Relaxed point defects in Na3Ca3AlP4 (P63mc)

Each is one defect in a periodic cell, named by the atoms that it adds and removes. Nearby atoms may have rearranged, and its site needn't be the most stable one. Unless it was free, the lattice is the bulk crystal's, which may come from another functional.

Pd in place of one Al atom (Al5Ca18Na18P24Pd, charge -3), loosely relaxed in r2SCAN:
66
Lattice="9.1582 0 -7.0246 -4.5791 7.9313 -7.0246 4.5791 7.9313 7.0246" pbc="T T T"
Na 2.708 8.96 -10.601
Na 6.446 8.968 -10.571
Na 4.565 5.776 -10.471
P 4.566 10.79 -9.891
P 1.934 6.403 -9.765
P 7.219 6.404 -9.785
Ca 7.001 11.82 -8.276
Ca 6.507 3.697 -8.197
Ca 0.069 8.392 -8.233
Na 4.574 10.024 -7.124
Na 2.717 6.85 -7.021
Na -2.715 6.857 -7.022
Na 9.17 2.187 -6.891
Na 6.469 6.824 -6.892
P 0.002 5.288 -6.598
P 9.159 5.286 -6.646
P 4.581 13.216 -6.588
P 6.487 1.477 -6.321
P 4.544 4.85 -6.34
P -1.896 9.436 -6.341
P 1.967 9.448 -6.251
P 7.193 9.502 -6.319
P 9.149 12.84 -6.251
Al 4.588 2.618 -5.548
Al 0.012 10.594 -5.548
Al 9.132 10.574 -5.549
Ca 1.94 4.136 -4.689
Ca 0.026 7.544 -4.684
Ca 2.705 12.115 -4.742
Ca 6.47 12.142 -4.745
Ca 7.286 4.207 -4.598
Ca 9.162 7.442 -4.596
Na 4.542 5.79 -3.55
Na 6.401 9.03 -3.58
Na 2.724 9.022 -3.449
P 4.568 2.662 -3.132
P -0.022 10.55 -3.132
P 9.175 10.566 -3.132
P 7.057 6.5 -2.868
P 11.273 6.5 -2.869
P 0.004 3.047 -2.759
P 1.938 6.411 -2.76
P 4.584 10.986 -2.74
P 2.642 14.329 -2.739
Pd 9.169 5.292 -2.276
Al 0.002 5.287 -2.019
Al 4.579 13.219 -1.995
Ca 6.746 3.892 -1.26
Ca 9.156 8.085 -1.255
Ca 2.701 3.784 -1.162
Ca -0.049 8.374 -1.165
Ca 7.232 11.608 -1.204
Ca 1.856 11.722 -1.214
Na 6.398 6.885 -0.101
Na 11.917 6.874 -0.104
Na 4.575 10.081 0.003
Na 2.679 6.846 0.134
P 4.635 4.879 0.706
P 1.932 9.502 0.684
P 7.197 9.429 0.776
Ca 9.143 7.459 2.281
Ca 2.614 12.109 2.339
Ca 1.868 4.205 2.428
Na 4.622 5.796 3.447
Na 2.747 9.033 3.473
Na 6.458 8.995 3.584

Pd in place of one Al atom (Al5Ca18Na18P24Pd, charge -2, atomic moments summing to 0.6 μB), relaxed in r2SCAN:
66
Lattice="9.1582 0 -7.0246 -4.5791 7.9313 -7.0246 4.5791 7.9313 7.0246" pbc="T T T"
Na 2.73 8.956 -10.595
Na 6.458 8.956 -10.597
Na 4.578 5.779 -10.526
P 4.609 10.813 -9.859
P 1.933 6.397 -9.811
P 7.232 6.399 -9.815
Ca 7.091 11.747 -8.283
Ca 6.515 3.721 -8.218
Ca 0.055 8.375 -8.245
Na 4.585 10.026 -7.095
Na 9.165 2.177 -6.957
Na 2.725 6.843 -7.043
Na 6.465 6.837 -6.984
Na -2.707 6.86 -7.023
P 9.151 5.283 -6.652
P 0.013 5.288 -6.627
P 4.518 13.202 -6.626
P -1.908 9.444 -6.353
P 6.506 1.489 -6.33
P 4.575 4.872 -6.321
P 1.964 9.436 -6.283
P 7.212 9.476 -6.326
P 9.133 12.844 -6.304
Al 4.598 2.629 -5.559
Al 0.012 10.578 -5.572
Al 9.139 10.589 -5.568
Ca 6.472 12.128 -4.762
Ca 1.956 4.156 -4.705
Ca 0.033 7.534 -4.71
Ca 2.659 12.097 -4.731
Ca 7.286 4.198 -4.619
Ca 9.158 7.489 -4.65
Na 6.43 9.048 -3.568
Na 4.576 5.794 -3.506
Na 2.732 9.008 -3.493
P -0.005 10.553 -3.15
P 4.607 2.667 -3.144
P 9.176 10.585 -3.148
P 11.209 6.475 -2.928
P 0.013 3.049 -2.783
P 1.949 6.411 -2.769
P 7.136 6.513 -2.812
P 4.582 10.986 -2.772
P 2.639 14.34 -2.763
Pd 9.175 5.277 -2.156
Al 0.01 5.285 -2.035
Al 4.579 13.22 -2.024
Ca 9.151 8.167 -1.257
Ca 2.696 3.777 -1.193
Ca 6.696 3.847 -1.233
Ca -0.017 8.363 -1.196
Ca 7.238 11.645 -1.218
Ca 1.88 11.72 -1.226
Na 6.396 6.88 -0.055
Na 11.87 6.855 -0.122
Na 4.572 10.095 -0.014
Na 2.677 6.841 0.123
P 4.615 4.868 0.689
P 1.933 9.503 0.68
P 7.207 9.453 0.748
Ca 9.139 7.485 2.273
Ca 2.634 12.106 2.318
Ca 1.893 4.176 2.387
Na 4.611 5.799 3.426
Na 2.739 9.041 3.467
Na 6.452 9.01 3.547

Pd in place of one Al atom (Al5Ca18Na18P24Pd, atomic moments summing to 1.6 μB), relaxed in r2SCAN:
66
Lattice="9.1582 0 -7.0246 -4.5791 7.9313 -7.0246 4.5791 7.9313 7.0246" pbc="T T T"
Na 2.708 9 -10.554
Na 6.461 8.994 -10.557
Na 4.579 5.785 -10.537
P 1.943 6.409 -9.818
P 7.22 6.405 -9.822
P 4.581 10.944 -9.83
Ca 6.511 3.753 -8.232
Ca 0.008 8.347 -8.232
Ca 7.196 11.705 -8.238
Na -2.715 6.858 -7.027
Na 2.719 6.857 -7.033
Na 6.444 6.852 -7.029
Na 4.572 10.064 -7.028
P 0.004 5.282 -6.659
P 9.159 5.283 -6.655
P 4.575 13.213 -6.631
P 6.521 1.511 -6.315
P 4.575 4.884 -6.315
P -1.941 9.455 -6.316
P 1.943 9.459 -6.304
P 7.206 9.454 -6.315
P 9.153 12.816 -6.305
Al 4.584 2.641 -5.569
Al -0.005 10.578 -5.566
Al 9.152 10.568 -5.571
Ca 1.931 4.162 -4.719
Ca 7.225 4.173 -4.712
Ca 0.009 7.518 -4.726
Ca 9.158 7.512 -4.715
Ca 2.634 12.09 -4.701
Ca 6.526 12.098 -4.707
Na 4.561 5.768 -3.528
Na 2.723 9.004 -3.509
Na 6.441 9.019 -3.532
P 4.586 2.642 -3.151
P 9.156 10.567 -3.151
P -0.001 10.572 -3.145
P 0.001 3.046 -2.796
P 1.94 6.408 -2.796
P 7.186 6.422 -2.809
P 11.13 6.426 -2.812
P 4.58 10.975 -2.792
P 2.639 14.34 -2.792
Al 4.581 13.218 -2.052
Al 0.002 5.285 -2.047
Pd 9.161 5.289 -2.029
Ca 2.654 3.761 -1.212
Ca 6.545 3.778 -1.218
Ca -0.004 8.34 -1.205
Ca 9.156 8.308 -1.213
Ca 1.926 11.697 -1.208
Ca 7.223 11.68 -1.212
Na -0.001 2.149 -0.002
Na 2.712 6.852 0.004
Na 6.432 6.866 0
Na 11.888 6.856 -0.011
Na 4.576 10.077 -0.005
P 4.588 4.888 0.711
P 1.941 9.455 0.712
P 7.216 9.451 0.722
Ca 1.928 4.171 2.312
Ca 9.157 7.528 2.315
Ca 2.646 12.105 2.3
Na 4.591 5.772 3.498
Na 2.714 9.028 3.498
Na 6.435 9 3.515

Pd in place of one Al atom (Al5Ca18Na18P24Pd, charge +2, atomic moments summing to 0.5 μB), relaxed in r2SCAN:
66
Lattice="9.1582 0 -7.0246 -4.5791 7.9313 -7.0246 4.5791 7.9313 7.0246" pbc="T T T"
Na 4.596 5.809 -10.567
Na 6.482 8.983 -10.567
Na 2.715 8.999 -10.532
P 1.938 6.406 -9.864
P 7.227 6.403 -9.844
P 4.632 10.986 -9.782
Ca 6.513 3.786 -8.252
Ca -0.016 8.323 -8.231
Ca 7.259 11.647 -8.23
Na 6.425 6.874 -7.106
Na 2.718 6.863 -7.043
Na 7.313 14.802 -6.954
Na 4.576 10.058 -6.938
P 0 5.282 -6.702
P 9.147 5.284 -6.657
P 4.539 13.256 -6.694
P 6.528 1.533 -6.31
P 4.599 4.918 -6.297
P 7.216 9.433 -6.303
P -1.958 9.454 -6.313
P 1.937 9.458 -6.326
P 9.151 12.804 -6.331
Al 4.584 2.675 -5.58
Al -0.015 10.557 -5.583
Al 9.169 10.563 -5.582
Ca 7.21 4.171 -4.751
Ca 9.138 7.543 -4.777
Ca 1.921 4.177 -4.741
Ca 0.009 7.496 -4.744
Ca 2.573 12.069 -4.679
Ca 6.571 12.07 -4.689
Na 4.562 5.775 -3.517
Na 2.732 8.979 -3.537
Na 6.446 9.031 -3.493
P 4.614 2.643 -3.159
P 0.021 10.578 -3.159
P 9.129 10.568 -3.158
P -0.003 3.042 -2.811
P 11.023 6.349 -2.774
P 1.939 6.396 -2.81
P 4.571 10.982 -2.839
P 2.629 14.351 -2.834
P 7.235 6.428 -2.71
Al -0.001 5.279 -2.059
Al 4.572 13.221 -2.097
Pd 9.127 5.266 -1.996
Ca 2.627 3.749 -1.239
Ca 6.453 3.742 -1.18
Ca 0.019 8.315 -1.234
Ca 9.142 8.374 -1.183
Ca 1.958 11.686 -1.201
Ca 7.213 11.722 -1.203
Na -0.009 2.146 -0.048
Na 2.712 6.845 -0.048
Na 4.578 10.08 -0.015
Na 1.862 14.786 -0.012
Na 6.39 6.894 0.106
P 4.557 4.886 0.726
P 1.948 9.425 0.731
P 7.221 9.486 0.709
Ca 1.947 4.138 2.239
Ca 9.152 7.605 2.338
Ca 2.662 12.104 2.289
Na 4.573 5.729 3.538
Na 2.667 9.04 3.528
Na 6.398 9.004 3.47

V in place of one Al atom (Al5Ca18Na18P24V, atomic moments summing to 1.7 μB), loosely relaxed in r2SCAN:
66
Lattice="9.1582 0 -7.0246 -4.5791 7.9313 -7.0246 4.5791 7.9313 7.0246" pbc="T T T"
Na 2.734 8.988 -10.554
Na 6.436 8.984 -10.555
Na 4.577 5.776 -10.545
P 1.944 6.406 -9.817
P 7.216 6.404 -9.823
P 4.584 10.96 -9.821
Ca 6.52 3.77 -8.232
Ca -0.002 8.33 -8.229
Ca 7.25 11.671 -8.233
Na -2.718 6.859 -7.028
Na 2.721 6.856 -7.03
Na 6.445 6.857 -7.032
Na 4.574 10.095 -7.036
P 0.001 5.283 -6.659
P 9.16 5.283 -6.668
P 4.578 13.215 -6.636
P 6.523 1.524 -6.309
P 4.579 4.887 -6.309
P -1.944 9.455 -6.309
P 1.939 9.451 -6.31
P 7.214 9.451 -6.307
P 9.162 12.814 -6.313
Al 4.578 2.645 -5.567
Al -0.004 10.574 -5.566
Al 9.157 10.572 -5.566
Ca 1.934 4.168 -4.719
Ca 7.225 4.168 -4.712
Ca 0.002 7.52 -4.721
Ca 9.156 7.517 -4.719
Ca 2.638 12.099 -4.707
Ca 6.516 12.097 -4.709
Na 4.566 5.792 -3.529
Na 2.718 9.009 -3.517
Na 6.418 9.002 -3.528
P 4.574 2.627 -3.15
P 0.014 10.567 -3.147
P 9.152 10.585 -3.147
P 0.004 3.044 -2.798
P 1.94 6.411 -2.8
P 7.202 6.413 -2.795
P 11.11 6.418 -2.797
P 4.577 10.977 -2.792
P 2.64 14.343 -2.793
Al 0.002 5.286 -2.056
Al 4.58 13.218 -2.052
V 9.156 5.287 -2.015
Ca 6.485 3.743 -1.206
Ca 2.638 3.76 -1.213
Ca 0.001 8.329 -1.207
Ca 9.159 8.372 -1.203
Ca 1.942 11.695 -1.205
Ca 7.217 11.696 -1.206
Na -0.003 2.148 -0.01
Na 11.864 6.841 -0.011
Na 2.714 6.85 -0.011
Na 6.462 6.85 -0.007
Na 4.576 10.074 -0.007
P 4.578 4.886 0.714
P 1.941 9.451 0.716
P 7.214 9.458 0.713
Ca 1.93 4.17 2.313
Ca 9.162 7.524 2.312
Ca 2.645 12.1 2.306
Na 4.588 5.801 3.495
Na 2.737 9.008 3.495
Na 6.445 9.004 3.504

V in place of one Al atom (Al5Ca18Na18P24V, charge -2, atomic moments summing to 2.6 μB), loosely relaxed in r2SCAN:
66
Lattice="9.1582 0 -7.0246 -4.5791 7.9313 -7.0246 4.5791 7.9313 7.0246" pbc="T T T"
Na 2.747 8.976 -10.579
Na 6.415 8.961 -10.562
Na 4.575 5.782 -10.532
P 1.94 6.409 -9.803
P 7.227 6.395 -9.825
P 4.578 10.893 -9.833
Ca 7.171 11.705 -8.271
Ca 6.518 3.748 -8.217
Ca 0.019 8.345 -8.225
Na 4.583 10.103 -7.07
Na 9.158 2.162 -6.993
Na -2.724 6.862 -7.017
Na 2.747 6.866 -7.043
Na 6.445 6.855 -7.004
P 9.154 5.283 -6.679
P 0.003 5.292 -6.649
P 4.563 13.204 -6.592
P 6.505 1.509 -6.321
P 4.568 4.876 -6.32
P 1.949 9.443 -6.295
P -1.93 9.451 -6.32
P 7.217 9.464 -6.31
P 9.144 12.825 -6.303
Al 4.589 2.64 -5.555
Al 0.001 10.578 -5.562
Al 9.145 10.574 -5.56
Ca 1.944 4.161 -4.725
Ca 0.015 7.527 -4.721
Ca 9.159 7.458 -4.66
Ca 2.673 12.116 -4.733
Ca 6.488 12.106 -4.729
Ca 7.285 4.203 -4.647
Na 4.57 5.813 -3.538
Na 2.729 9.008 -3.507
Na 6.392 8.997 -3.55
P 4.556 2.637 -3.132
P 0.017 10.543 -3.143
P 9.163 10.604 -3.138
P 0.004 3.041 -2.796
P 1.942 6.407 -2.793
P 7.151 6.445 -2.821
P 11.19 6.46 -2.839
P 4.574 10.983 -2.763
P 2.63 14.347 -2.766
Al 0.006 5.279 -2.056
V 9.179 5.308 -2.053
Al 4.575 13.225 -2.045
Ca 2.658 3.768 -1.187
Ca 6.548 3.758 -1.236
Ca -0.011 8.338 -1.186
Ca 9.144 8.3 -1.247
Ca 1.911 11.704 -1.212
Ca 7.218 11.672 -1.209
Na 6.458 6.841 -0.056
Na 11.854 6.853 -0.067
Na 2.71 6.852 0.03
Na 4.574 10.05 -0.014
P 4.595 4.872 0.704
P 1.936 9.476 0.704
P 7.212 9.455 0.737
Ca 9.15 7.504 2.29
Ca 2.638 12.098 2.304
Ca 1.875 4.199 2.372
Na 4.599 5.794 3.468
Na 2.743 9.01 3.478
Na 6.443 9.004 3.52

V in place of one Al atom (Al5Ca18Na18P24V, charge -1, atomic moments summing to 2.2 μB), loosely relaxed in r2SCAN:
66
Lattice="9.1582 0 -7.0246 -4.5791 7.9313 -7.0246 4.5791 7.9313 7.0246" pbc="T T T"
Na 2.733 8.988 -10.568
Na 6.432 8.985 -10.565
Na 4.576 5.775 -10.54
P 1.946 6.412 -9.807
P 7.215 6.405 -9.822
P 4.583 10.917 -9.832
Ca 7.234 11.69 -8.256
Ca 6.519 3.755 -8.224
Ca 0.011 8.338 -8.228
Na 4.575 10.111 -7.05
Na 9.157 2.154 -7.004
Na 6.448 6.849 -7
Na -2.721 6.862 -7.027
Na 2.73 6.857 -7.031
P 0.003 5.283 -6.656
P 9.155 5.283 -6.681
P 4.575 13.22 -6.593
P 6.509 1.515 -6.319
P 4.572 4.874 -6.319
P -1.932 9.454 -6.317
P 1.945 9.452 -6.306
P 7.214 9.46 -6.32
P 9.156 12.819 -6.307
Al 4.584 2.639 -5.564
Al -0.002 10.58 -5.562
Al 9.15 10.568 -5.561
Ca 1.94 4.16 -4.722
Ca 7.272 4.197 -4.667
Ca 0.007 7.526 -4.722
Ca 9.159 7.45 -4.669
Ca 2.65 12.114 -4.719
Ca 6.506 12.113 -4.725
Na 4.572 5.799 -3.543
Na 2.717 9.013 -3.514
Na 6.42 9.001 -3.548
P 4.559 2.628 -3.142
P 0.021 10.551 -3.143
P 9.159 10.596 -3.145
P 0.002 3.043 -2.798
P 1.943 6.41 -2.796
P 7.159 6.436 -2.812
P 11.155 6.434 -2.807
P 4.579 10.977 -2.787
P 2.637 14.346 -2.778
Al 0.001 5.285 -2.06
Al 4.581 13.221 -2.054
V 9.155 5.279 -2.007
Ca 2.644 3.765 -1.198
Ca 6.506 3.759 -1.229
Ca -0.003 8.329 -1.193
Ca 9.153 8.327 -1.241
Ca 1.934 11.698 -1.208
Ca 7.219 11.685 -1.209
Na 6.458 6.844 -0.044
Na 2.71 6.851 0.024
Na 11.86 6.852 -0.049
Na 4.577 10.064 -0.009
P 4.584 4.88 0.708
P 1.939 9.465 0.707
P 7.212 9.451 0.721
Ca 9.159 7.517 2.297
Ca 2.638 12.095 2.305
Ca 1.886 4.201 2.354
Na 4.587 5.806 3.48
Na 2.736 8.998 3.486
Na 6.443 9.002 3.513

V in place of one Al atom (Al5Ca18Na18P24V, charge +1, atomic moments summing to 0.9 μB), loosely relaxed in r2SCAN:
66
Lattice="9.1582 0 -7.0246 -4.5791 7.9313 -7.0246 4.5791 7.9313 7.0246" pbc="T T T"
Na 4.581 5.781 -10.553
Na 6.433 8.997 -10.553
Na 2.725 8.997 -10.533
P 1.945 6.404 -9.83
P 7.215 6.407 -9.834
P 4.563 11.037 -9.794
Ca 6.519 3.774 -8.247
Ca -0.01 8.331 -8.226
Ca 7.274 11.661 -8.212
Na 6.422 6.861 -7.08
Na -2.717 6.857 -7.028
Na 2.721 6.857 -7.03
Na 4.575 10.101 -6.99
Na 7.299 14.785 -6.977
P 0.002 5.284 -6.679
P 9.165 5.287 -6.671
P 4.596 13.229 -6.67
P 6.541 1.529 -6.301
P 4.59 4.892 -6.297
P 7.21 9.436 -6.306
P -1.952 9.457 -6.299
P 1.937 9.454 -6.309
P 9.162 12.811 -6.313
Al 4.578 2.646 -5.572
Al -0.007 10.571 -5.565
Al 9.158 10.568 -5.57
Ca 7.212 4.159 -4.782
Ca 9.152 7.529 -4.754
Ca 1.925 4.174 -4.73
Ca 0.001 7.51 -4.73
Ca 2.619 12.093 -4.692
Ca 6.536 12.076 -4.688
Na 4.566 5.783 -3.523
Na 2.719 9 -3.528
Na 6.43 8.99 -3.515
P 4.595 2.637 -3.157
P 9.139 10.564 -3.152
P -0.001 10.579 -3.148
P 0.004 3.045 -2.809
P 1.94 6.408 -2.807
P 7.256 6.354 -2.772
P 4.575 10.971 -2.808
P 2.639 14.346 -2.805
P 11.062 6.392 -2.744
Al 0.001 5.287 -2.064
Al 4.58 13.216 -2.068
V 9.164 5.293 -1.993
Ca 6.456 3.732 -1.176
Ca 2.633 3.757 -1.22
Ca 0.009 8.325 -1.217
Ca 9.172 8.399 -1.187
Ca 1.948 11.686 -1.202
Ca 7.219 11.707 -1.201
Na 0.007 2.131 -0.058
Na 2.728 6.858 -0.05
Na 6.456 6.843 0.036
Na 4.576 10.076 -0.007
P 4.565 4.894 0.728
P 1.942 9.437 0.729
P 7.217 9.455 0.705
Ca 1.938 4.16 2.274
Ca 9.164 7.552 2.337
Ca 2.655 12.104 2.296
Na 4.582 5.784 3.518
Na 2.722 9.016 3.505
Na 6.44 9.008 3.495

V in place of one Al atom (Al11Ca36Na36P48V, charge +2), relaxed in r2SCAN:
132
Lattice="-13.7373 -7.9313 0 0 -15.8625 0 -9.1582 0 14.0493" pbc="T T T"
Na -7.294 -16.934 0.009
Na -9.157 -13.707 0.013
Na -11.868 -9.008 0.011
Na -6.445 -9.011 0.012
Na -4.584 -5.78 0.005
Na -1.855 -1.077 0.009
P -13.736 -18.504 0.388
P -9.158 -10.574 0.382
P -4.58 -2.642 0.364
P -9.178 -18.893 0.749
P -11.799 -14.361 0.748
P -6.512 -14.336 0.73
P -2.613 -14.329 0.749
P -13.734 -10.984 0.729
P -4.556 -10.969 0.746
P -11.115 -6.395 0.746
P -7.223 -6.405 0.731
P -1.943 -6.431 0.749
Al -13.738 -13.214 1.474
Al -4.58 -13.221 1.473
Al -9.155 -5.287 1.473
Ca -11.767 -19.644 2.246
Ca -13.738 -16.229 2.246
Ca -1.968 -11.713 2.245
Ca -4.579 -16.279 2.314
Ca -11.086 -11.689 2.318
Ca -7.228 -11.688 2.319
Ca -9.158 -8.347 2.319
Ca -6.507 -3.756 2.315
Ca -2.652 -3.758 2.313
Na -15.615 -22.722 3.528
Na -9.148 -18.02 3.527
Na -11.021 -14.775 3.528
Na -7.288 -14.784 3.515
Na -13.741 -10.083 3.51
Na -4.588 -10.089 3.523
Na -11.858 -6.859 3.525
Na -6.446 -6.851 3.518
Na -2.713 -6.842 3.528
P -13.741 -13.254 3.894
P -4.547 -13.205 3.893
P -9.187 -5.267 3.893
P -6.519 -17.38 4.24
P -9.154 -12.82 4.242
P -16.372 -9.455 4.239
P -11.107 -9.455 4.241
P -7.213 -9.447 4.243
P -4.581 -4.886 4.24
P -13.735 -20.635 4.305
P -15.58 -17.443 4.302
P -11.894 -17.442 4.302
V -13.737 -18.506 5.047
Al -9.158 -10.573 4.98
Al -4.578 -2.643 4.985
Ca -4.585 -15.468 5.836
Ca -15.681 -12.086 5.835
Ca -11.794 -12.087 5.83
Ca -6.529 -12.1 5.828
Ca -9.15 -7.536 5.831
Ca -7.205 -4.168 5.836
Ca -16.456 -20.076 5.874
Ca -13.738 -15.366 5.876
Ca -11.016 -4.214 5.877
Na -7.288 -16.939 7.037
Na -18.316 -13.706 7.035
Na -9.157 -13.71 7.034
Na -15.605 -9.011 7.038
Na -11.872 -9.008 7.034
Na -6.447 -9.009 7.038
Na -16.473 -16.924 7.12
Na -11.007 -16.93 7.122
Na -13.738 -5.8 7.13
P -13.737 -18.504 7.338
P -18.315 -10.572 7.405
P -9.159 -10.573 7.397
P -16.37 -22.269 7.757
P -18.311 -18.904 7.753
P -15.68 -14.344 7.756
P -11.795 -14.345 7.754
P -6.52 -14.339 7.753
P -13.736 -10.977 7.753
P -11.103 -6.408 7.755
P -7.216 -6.408 7.755
P -9.16 -3.041 7.757
Al -18.327 -21.155 8.499
Al -13.738 -13.206 8.499
Al -9.148 -5.292 8.501
Ca -11.088 -11.686 9.34
Ca -7.231 -11.689 9.339
Ca -9.159 -8.345 9.341
Ca -15.723 -19.651 9.401
Ca -13.739 -16.212 9.401
Ca -16.387 -11.689 9.356
Ca -18.315 -8.345 9.356
Ca -11.75 -3.787 9.402
Ca -6.508 -3.756 9.355
Na -18.328 -18.003 10.545
Na -20.178 -14.785 10.543
Na -11.004 -14.782 10.547
Na -7.291 -14.785 10.541
Na -13.74 -10.083 10.536
Na -16.467 -14.781 10.557
Na -15.597 -6.865 10.556
Na -11.882 -6.87 10.55
Na -9.147 -2.142 10.56
P -18.295 -21.137 10.915
P -13.738 -13.241 10.914
P -9.179 -5.278 10.915
P -15.681 -17.384 11.249
P -13.737 -4.885 11.25
P -20.959 -17.381 11.258
P -11.794 -17.381 11.251
P -18.321 -12.818 11.274
P -9.153 -12.812 11.259
P -16.369 -9.455 11.274
P -11.1 -9.459 11.259
P -20.256 -9.447 11.274
Al -13.737 -18.504 11.993
Al -18.315 -10.574 12.011
Al -9.158 -10.573 12.006
Ca -20.248 -20.03 12.83
Ca -11.802 -12.103 12.831
Ca -9.161 -7.519 12.832
Ca -16.38 -20.023 12.872
Ca -13.728 -15.456 12.872
Ca -20.954 -12.103 12.852
Ca -15.672 -12.097 12.851
Ca -18.318 -7.525 12.851
Ca -11.101 -4.174 12.872
Na -20.159 -16.922 13.99
Na -9.152 -13.742 13.99
Na -11.903 -8.99 13.992

Zn in place of one Al atom (Al5Ca18Na18P24Zn, charge +1), relaxed in r2SCAN:
66
Lattice="9.1582 0 -7.0246 -4.5791 7.9313 -7.0246 4.5791 7.9313 7.0246" pbc="T T T"
Na 4.609 5.842 -10.591
Na 2.719 8.963 -10.565
Na 6.471 8.951 -10.645
P 1.935 6.381 -9.919
P 4.636 10.848 -9.858
P 7.234 6.401 -9.829
Ca 7.269 11.613 -8.329
Ca 6.527 3.784 -8.221
Ca 0.027 8.304 -8.246
Na 4.601 9.852 -7.155
Na 6.498 6.848 -7.061
Na 9.164 2.149 -7.004
Na 2.746 6.86 -7.041
P 0.028 5.289 -6.72
P 9.118 5.312 -6.608
P -1.937 9.39 -6.361
P 9.126 12.797 -6.354
P 6.516 1.533 -6.299
P 1.961 9.433 -6.312
P 4.646 4.961 -6.215
P 7.222 9.432 -6.241
Al -0.024 10.524 -5.603
Al 9.202 10.562 -5.591
Al 4.589 2.7 -5.543
Ca 2.556 12.092 -4.786
Ca 7.269 4.068 -4.68
Ca 1.938 4.198 -4.704
Ca 0.027 7.499 -4.74
Ca 9.27 7.549 -4.685
Ca 6.693 11.96 -4.604
Na 2.742 8.971 -3.563
Na 4.614 5.71 -3.333
Na 6.48 8.954 -3.332
P 0.035 10.527 -3.179
P 9.135 10.595 -3.155
P 4.607 2.635 -3.141
P 11.215 6.439 -2.854
P 4.571 10.977 -2.899
P 2.642 14.333 -2.871
P 0.001 3.063 -2.767
P 1.949 6.409 -2.766
Zn 9.363 5.171 -2.281
P 7.294 6.363 -2.136
Al 4.583 13.203 -2.132
Al 0.008 5.295 -2.023
Ca 1.936 11.68 -1.26
Ca 2.643 3.715 -1.212
Ca 6.533 3.691 -1.185
Ca 0.018 8.331 -1.22
Ca 9.197 8.389 -1.183
Ca 7.263 11.769 -1.159
P 8.42 5.728 -0.115
Na 12.001 6.934 -0.144
Na 4.591 10.183 -0.061
Na 1.884 14.749 -0.054
Na 2.648 6.813 0.015
Na 6.046 7.093 0.37
P 4.498 4.826 0.705
P 1.981 9.458 0.709
P 7.201 9.583 0.74
Ca 9.101 7.592 2.249
Ca 1.95 4.159 2.285
Ca 2.68 12.114 2.298
Na 4.598 5.745 3.474
Na 2.788 9.019 3.498
Na 6.449 9.044 3.561

Zn in place of one Al atom (Al5Ca18Na18P24Zn, charge +3), relaxed in r2SCAN:
66
Lattice="9.1582 0 -7.0246 -4.5791 7.9313 -7.0246 4.5791 7.9313 7.0246" pbc="T T T"
Na 4.614 5.86 -10.589
Na 6.458 8.95 -10.598
Na 2.729 8.961 -10.547
P 1.945 6.39 -9.924
P 7.243 6.399 -9.81
P 4.615 10.869 -9.811
Ca 7.286 11.609 -8.311
Ca 6.536 3.795 -8.232
Ca 0.019 8.277 -8.245
Na 6.479 6.858 -7.057
Na 4.601 9.817 -7.07
Na 9.163 2.15 -7.01
Na 2.743 6.858 -7.043
P 0.017 5.292 -6.738
P 9.115 5.304 -6.601
P 9.145 12.802 -6.365
P 6.519 1.535 -6.297
P -1.95 9.393 -6.331
P 1.958 9.428 -6.323
P 7.234 9.436 -6.259
P 4.645 4.955 -6.219
Al 4.582 2.696 -5.573
Al -0.017 10.504 -5.614
Al 9.218 10.565 -5.629
Ca 2.538 12.073 -4.764
Ca 7.221 4.08 -4.703
Ca 1.953 4.187 -4.707
Ca 0.034 7.491 -4.734
Ca 9.253 7.583 -4.707
Ca 6.718 11.959 -4.589
Na 2.759 8.966 -3.561
Na 4.604 5.729 -3.36
Na 6.471 8.956 -3.338
P 4.595 2.626 -3.151
P 0.034 10.533 -3.179
P 9.143 10.595 -3.177
P 4.58 10.973 -2.915
P 2.656 14.333 -2.88
P 0.011 3.055 -2.766
P 1.962 6.402 -2.768
P 11.197 6.438 -2.815
Zn 9.348 5.183 -2.321
Al 4.598 13.195 -2.167
P 7.27 6.37 -2.147
Al 0.031 5.282 -2.037
Ca 1.976 11.68 -1.257
Ca 2.642 3.714 -1.222
Ca 6.525 3.675 -1.2
Ca 0.031 8.314 -1.227
Ca 9.197 8.404 -1.198
Ca 7.258 11.778 -1.172
P 8.346 5.767 -0.197
Na 12.059 6.967 -0.092
Na 4.594 10.186 -0.074
Na 1.885 14.753 -0.056
Na 2.631 6.789 0.023
Na 5.974 7.131 0.38
P 4.504 4.823 0.749
P 1.993 9.442 0.71
P 7.205 9.571 0.719
Ca 1.976 4.124 2.286
Ca 9.125 7.618 2.271
Ca 2.677 12.104 2.3
Na 4.603 5.747 3.545
Na 2.788 9.029 3.514
Na 6.443 9.032 3.551
